Relaxed surfaces of V2O5 (Pmmn)

Miller indices refer to the conventional cell with roughly a = 11.5 Å, b = 3.6 Å, c = 4.5 Å. A slab's termination, or an adsorbate's site, needn't be the most stable one. Unless it was free, the lattice is the bulk crystal's, which may come from another functional.

A (001) slab with H added as an adsorbate (1 H, 40 O and 16 V atoms, net moment 1 μB), relaxed in r2SCAN+U with the first 20 atoms held:
57
Lattice="7.0977 0 0 0 11.5027 0 0 0 23.0754" pbc="T T F"
O 0.879 6.874 6.009
O 4.429 6.874 6.01
O 0.879 10.384 6.01
O 4.428 10.384 6.01
V 0.88 6.902 7.569
V 4.429 6.902 7.569
V 0.879 10.356 7.569
V 4.428 10.357 7.569
O 0.879 8.629 7.997
O 4.427 8.629 7.997
O 0.88 0.832 8.118
O 4.429 0.832 8.118
O 2.654 2.877 8.078
O 6.203 2.878 8.079
O 0.879 4.923 8.117
O 4.428 4.923 8.117
O 2.654 6.498 8.053
O 6.203 6.498 8.054
O 2.654 10.76 8.053
O 6.203 10.76 8.054
V 2.656 1.177 8.622
V 6.205 1.175 8.62
V 2.653 4.578 8.622
V 6.202 4.578 8.619
O 2.655 1.227 10.195
O 6.204 1.21 10.191
O 2.653 4.533 10.197
O 6.202 4.539 10.191
O 0.892 6.98 10.38
O 4.417 6.979 10.381
O 0.884 10.281 10.389
O 4.422 10.279 10.388
V 0.873 6.928 11.953
V 4.438 6.927 11.953
V 0.882 10.329 11.961
V 4.424 10.327 11.961
O 0.868 0.739 12.5
O 4.441 0.739 12.496
O 6.203 2.857 12.517
O 0.867 4.99 12.464
O 4.44 4.991 12.467
O 2.654 6.554 12.485
O 6.203 6.595 12.452
O 0.901 8.62 12.508
O 4.407 8.619 12.509
O 6.203 10.646 12.472
O 2.654 10.678 12.474
O 2.655 2.885 12.599
V 6.202 4.577 12.942
V 6.203 1.138 12.984
V 2.656 1.165 12.988
V 2.653 4.628 12.979
O 6.202 1.153 14.549
O 6.203 4.579 14.508
O 2.658 1.197 14.559
O 2.651 4.542 14.703
H 2.664 3.702 15.187

A (001) slab with H added as an adsorbate (1 H, 40 O and 16 V atoms, net moment 1 μB), relaxed in r2SCAN+U with the first 20 atoms held:
57
Lattice="7.0977 0 0 0 11.5027 0 0 0 23.0754" pbc="T T F"
O 0.879 6.874 6.009
O 4.429 6.874 6.01
O 0.879 10.384 6.01
O 4.428 10.384 6.01
V 0.88 6.902 7.569
V 4.429 6.902 7.569
V 0.879 10.356 7.569
V 4.428 10.357 7.569
O 0.879 8.629 7.997
O 4.427 8.629 7.997
O 0.88 0.832 8.118
O 4.429 0.832 8.118
O 2.654 2.877 8.078
O 6.203 2.878 8.079
O 0.879 4.923 8.117
O 4.428 4.923 8.117
O 2.654 6.498 8.053
O 6.203 6.498 8.054
O 2.654 10.76 8.053
O 6.203 10.76 8.054
V 2.656 1.172 8.621
V 6.205 1.173 8.622
V 2.654 4.576 8.618
V 6.201 4.575 8.62
O 2.66 1.215 10.194
O 6.202 1.221 10.194
O 2.66 4.541 10.192
O 6.196 4.534 10.194
O 0.872 10.278 10.291
O 0.838 6.973 10.381
O 4.445 6.989 10.397
O 4.439 10.296 10.409
V 0.874 6.817 11.941
V 0.891 10.454 11.86
V 4.437 6.945 11.97
V 4.443 10.357 11.983
O 0.886 4.959 12.449
O 0.884 0.816 12.473
O 4.442 0.787 12.532
O 2.648 6.558 12.468
O 6.231 6.607 12.483
O 4.397 8.61 12.526
O 2.689 10.69 12.521
O 6.187 10.658 12.507
O 2.694 2.876 12.558
O 6.187 2.874 12.603
O 4.448 5.017 12.553
O 1.034 8.594 12.616
V 2.665 1.139 13.012
V 6.211 1.127 13.023
V 2.677 4.581 12.991
V 6.208 4.582 13.007
H 1.718 8.61 13.302
O 2.632 1.135 14.572
O 6.244 1.094 14.583
O 2.624 4.611 14.551
O 6.263 4.635 14.567

A (001) slab with H added as an adsorbate (1 H, 40 O and 16 V atoms, net moment 1 μB), relaxed in r2SCAN+U with the first 20 atoms held:
57
Lattice="7.0977 0 0 0 11.5027 0 0 0 23.0754" pbc="T T F"
O 0.879 6.874 6.009
O 4.429 6.874 6.01
O 0.879 10.384 6.01
O 4.428 10.384 6.01
V 0.88 6.902 7.569
V 4.429 6.902 7.569
V 0.879 10.356 7.569
V 4.428 10.357 7.569
O 0.879 8.629 7.997
O 4.427 8.629 7.997
O 0.88 0.832 8.118
O 4.429 0.832 8.118
O 2.654 2.877 8.078
O 6.203 2.878 8.079
O 0.879 4.923 8.117
O 4.428 4.923 8.117
O 2.654 6.498 8.053
O 6.203 6.498 8.054
O 2.654 10.76 8.053
O 6.203 10.76 8.054
V 2.656 1.173 8.622
V 6.205 1.171 8.622
V 2.653 4.577 8.62
V 6.202 4.577 8.619
O 2.656 1.22 10.194
O 6.204 1.218 10.195
O 2.653 4.535 10.196
O 6.202 4.538 10.198
O 0.956 6.972 10.293
O 4.355 6.973 10.3
O 0.874 10.287 10.35
O 4.433 10.286 10.352
V 0.837 6.911 11.863
V 4.477 6.912 11.869
V 0.873 10.315 11.926
V 4.433 10.316 11.927
O 6.202 6.598 12.336
O 0.848 8.63 12.45
O 0.883 0.747 12.526
O 4.427 0.748 12.525
O 6.203 2.875 12.537
O 0.933 5.012 12.467
O 4.373 5.013 12.465
O 4.46 8.629 12.454
O 2.655 10.648 12.477
O 6.202 10.674 12.465
O 2.654 2.823 12.614
O 2.656 6.768 12.709
V 6.201 4.588 12.892
V 2.657 1.062 13.036
V 6.206 1.117 12.99
V 2.652 4.511 13.009
H 2.653 7.4 13.443
O 6.206 1.123 14.55
O 6.201 4.664 14.451
O 2.656 1.03 14.597
O 2.652 4.577 14.572

A (001) slab with H added as an adsorbate (1 H, 40 O and 16 V atoms, net moment 1 μB), relaxed in r2SCAN+U with the first 20 atoms held:
57
Lattice="7.0977 0 0 0 11.5027 0 0 0 23.0754" pbc="T T F"
O 0.879 6.874 6.009
O 4.429 6.874 6.01
O 0.879 10.384 6.01
O 4.428 10.384 6.01
V 0.88 6.902 7.569
V 4.429 6.902 7.569
V 0.879 10.356 7.569
V 4.428 10.357 7.569
O 0.879 8.629 7.997
O 4.427 8.629 7.997
O 0.88 0.832 8.118
O 4.429 0.832 8.118
O 2.654 2.877 8.078
O 6.203 2.878 8.079
O 0.879 4.923 8.117
O 4.428 4.923 8.117
O 2.654 6.498 8.053
O 6.203 6.498 8.054
O 2.654 10.76 8.053
O 6.203 10.76 8.054
V 2.654 1.174 8.622
V 6.204 1.173 8.621
V 2.652 4.577 8.62
V 6.202 4.578 8.62
O 2.652 1.223 10.194
O 6.201 1.217 10.194
O 2.657 4.531 10.196
O 6.196 4.542 10.198
O 0.966 6.953 10.225
O 0.866 10.298 10.346
O 4.351 6.981 10.375
O 4.417 10.282 10.377
V 0.868 6.888 11.8
V 4.499 6.945 11.941
V 0.86 10.301 11.925
V 4.42 10.342 11.948
O 6.184 6.576 12.36
O 0.835 8.654 12.427
O 4.41 0.754 12.522
O 6.172 2.876 12.531
O 0.914 4.994 12.467
O 4.354 5.031 12.491
O 4.441 8.63 12.511
O 2.656 10.658 12.477
O 6.173 10.692 12.463
O 0.869 0.75 12.551
O 2.653 2.829 12.628
O 2.661 6.764 12.725
V 6.186 4.592 12.907
V 2.636 1.072 13.047
V 6.193 1.133 12.997
V 2.625 4.519 13.024
H 2.617 7.39 13.463
O 6.197 4.651 14.466
O 2.647 1.036 14.608
O 6.18 1.141 14.558
O 2.61 4.581 14.588

A (001) slab with H added as an adsorbate (1 H, 40 O and 16 V atoms, net moment 1 μB), relaxed in r2SCAN+U with the first 20 atoms held:
57
Lattice="7.0977 0 0 0 11.5027 0 0 0 23.0754" pbc="T T F"
O 0.879 6.874 6.009
O 4.429 6.874 6.01
O 0.879 10.384 6.01
O 4.428 10.384 6.01
V 0.88 6.902 7.569
V 4.429 6.902 7.569
V 0.879 10.356 7.569
V 4.428 10.357 7.569
O 0.879 8.629 7.997
O 4.427 8.629 7.997
O 0.88 0.832 8.118
O 4.429 0.832 8.118
O 2.654 2.877 8.078
O 6.203 2.878 8.079
O 0.879 4.923 8.117
O 4.428 4.923 8.117
O 2.654 6.498 8.053
O 6.203 6.498 8.054
O 2.654 10.76 8.053
O 6.203 10.76 8.054
V 2.656 1.165 8.619
V 6.205 1.172 8.621
V 2.653 4.572 8.625
V 6.201 4.576 8.618
O 2.655 1.193 10.187
O 6.204 1.21 10.192
O 2.654 4.537 10.207
O 6.202 4.534 10.191
O 0.906 7.02 10.36
O 4.406 7.017 10.359
O 0.892 10.292 10.401
O 4.424 10.297 10.4
V 0.891 6.944 11.932
V 4.422 6.944 11.931
V 0.885 10.324 11.976
V 4.431 10.327 11.974
O 0.887 4.986 12.395
O 4.421 4.986 12.397
O 6.205 6.573 12.413
O 2.657 2.774 12.481
O 6.205 2.853 12.515
O 2.655 6.632 12.459
O 0.854 8.631 12.513
O 4.458 8.631 12.509
O 2.659 10.656 12.496
O 6.208 10.678 12.479
O 0.881 0.722 12.573
O 4.437 0.722 12.577
V 2.653 4.566 12.771
V 6.202 4.588 12.895
V 2.659 1.135 13.044
V 6.209 1.14 13.024
O 2.652 4.49 14.532
O 6.201 4.629 14.455
O 2.661 1.232 14.615
O 6.213 1.174 14.585
H 2.656 3.597 14.916

A (001) slab with H added as an adsorbate (1 H, 40 O and 16 V atoms, net moment 1 μB), relaxed in r2SCAN+U with the first 20 atoms held:
57
Lattice="7.0977 0 0 0 11.5027 0 0 0 23.0754" pbc="T T F"
O 0.879 6.874 6.009
O 4.429 6.874 6.01
O 0.879 10.384 6.01
O 4.428 10.384 6.01
V 0.88 6.902 7.569
V 4.429 6.902 7.569
V 0.879 10.356 7.569
V 4.428 10.357 7.569
O 0.879 8.629 7.997
O 4.427 8.629 7.997
O 0.88 0.832 8.118
O 4.429 0.832 8.118
O 2.654 2.877 8.078
O 6.203 2.878 8.079
O 0.879 4.923 8.117
O 4.428 4.923 8.117
O 2.654 6.498 8.053
O 6.203 6.498 8.054
O 2.654 10.76 8.053
O 6.203 10.76 8.054
V 2.658 1.176 8.62
V 6.205 1.177 8.621
V 2.655 4.578 8.619
V 6.201 4.579 8.62
O 2.666 1.216 10.193
O 6.198 1.222 10.194
O 2.663 4.538 10.192
O 6.196 4.533 10.193
O 0.867 10.276 10.338
O 0.865 6.974 10.353
O 4.444 6.977 10.41
O 4.444 10.277 10.408
V 0.897 6.803 11.915
V 0.895 10.446 11.902
V 4.45 6.924 11.982
V 4.448 10.331 11.981
O 0.897 0.801 12.46
O 0.896 4.945 12.459
O 2.671 6.565 12.505
O 6.225 6.592 12.493
O 4.418 8.622 12.532
O 2.675 10.683 12.504
O 6.219 10.654 12.494
O 4.454 0.76 12.55
O 2.699 2.872 12.57
O 6.201 2.872 12.602
O 4.451 4.991 12.552
O 1.016 8.62 12.582
V 2.683 1.148 13.01
V 6.223 1.143 13.017
V 2.68 4.59 13.008
V 6.217 4.597 13.015
H 1.584 8.622 13.366
O 2.63 1.127 14.57
O 6.267 1.102 14.577
O 2.628 4.611 14.569
O 6.262 4.64 14.575

A (001) slab with H added as an adsorbate (1 H, 40 O and 16 V atoms, net moment 1 μB), relaxed in r2SCAN+U with the first 20 atoms held:
57
Lattice="7.0977 0 0 0 11.5027 0 0 0 23.0754" pbc="T T F"
O 0.879 6.874 6.009
O 4.429 6.874 6.01
O 0.879 10.384 6.01
O 4.428 10.384 6.01
V 0.88 6.902 7.569
V 4.429 6.902 7.569
V 0.879 10.356 7.569
V 4.428 10.357 7.569
O 0.879 8.629 7.997
O 4.427 8.629 7.997
O 0.88 0.832 8.118
O 4.429 0.832 8.118
O 2.654 2.877 8.078
O 6.203 2.878 8.079
O 0.879 4.923 8.117
O 4.428 4.923 8.117
O 2.654 6.498 8.053
O 6.203 6.498 8.054
O 2.654 10.76 8.053
O 6.203 10.76 8.054
V 2.656 1.175 8.621
V 6.205 1.175 8.62
V 2.653 4.579 8.622
V 6.202 4.578 8.619
O 2.655 1.211 10.193
O 6.204 1.21 10.191
O 2.654 4.546 10.197
O 6.202 4.54 10.191
O 0.902 6.986 10.393
O 4.41 6.985 10.394
O 0.888 10.277 10.406
O 4.419 10.275 10.407
V 0.876 6.928 11.965
V 4.437 6.927 11.967
V 0.883 10.327 11.979
V 4.422 10.325 11.98
O 0.868 0.741 12.51
O 4.442 0.74 12.51
O 2.656 2.873 12.487
O 6.203 2.855 12.524
O 0.862 4.988 12.456
O 4.448 4.99 12.464
O 2.655 6.542 12.508
O 6.205 6.602 12.46
O 0.912 8.618 12.525
O 4.397 8.618 12.528
O 6.203 10.644 12.488
O 2.654 10.685 12.495
V 2.653 4.606 12.944
V 6.204 4.579 12.946
V 6.204 1.14 12.997
V 2.656 1.189 12.965
O 2.654 1.318 14.537
O 6.209 4.586 14.512
O 6.205 1.159 14.56
O 2.648 4.38 14.651
H 2.648 3.485 15.037

A (001) slab (40 O and 16 V atoms), relaxed in r2SCAN+U with the first 20 atoms held:
56
Lattice="7.0977 0 0 0 11.5027 0 0 0 23.0754" pbc="T T F"
O 0.879 6.874 6.009
O 4.429 6.874 6.01
O 0.879 10.384 6.01
O 4.428 10.384 6.01
V 0.88 6.902 7.569
V 4.429 6.902 7.569
V 0.879 10.356 7.569
V 4.428 10.357 7.569
O 0.879 8.629 7.997
O 4.427 8.629 7.997
O 0.88 0.832 8.118
O 4.429 0.832 8.118
O 2.654 2.877 8.078
O 6.203 2.878 8.079
O 0.879 4.923 8.117
O 4.428 4.923 8.117
O 2.654 6.498 8.053
O 6.203 6.498 8.054
O 2.654 10.76 8.053
O 6.203 10.76 8.054
V 2.656 1.177 8.621
V 6.205 1.177 8.622
V 2.653 4.578 8.621
V 6.202 4.579 8.621
O 2.655 1.22 10.194
O 6.204 1.221 10.194
O 2.653 4.536 10.193
O 6.202 4.535 10.194
O 0.883 6.971 10.383
O 4.427 6.971 10.383
O 0.881 10.287 10.384
O 4.426 10.287 10.384
V 0.881 6.929 11.955
V 4.429 6.928 11.955
V 0.879 10.33 11.956
V 4.427 10.33 11.956
O 0.881 0.748 12.523
O 4.429 0.748 12.523
O 0.879 5.009 12.523
O 4.428 5.009 12.523
O 2.654 6.584 12.461
O 6.203 6.584 12.457
O 0.88 8.629 12.497
O 4.428 8.629 12.497
O 2.654 10.676 12.462
O 6.203 10.676 12.459
O 2.654 2.879 12.578
O 6.203 2.879 12.581
V 2.655 1.151 13.006
V 6.204 1.151 13.007
V 2.653 4.606 13.007
V 6.202 4.606 13.007
O 2.655 1.126 14.566
O 6.204 1.121 14.566
O 2.653 4.632 14.567
O 6.202 4.636 14.567
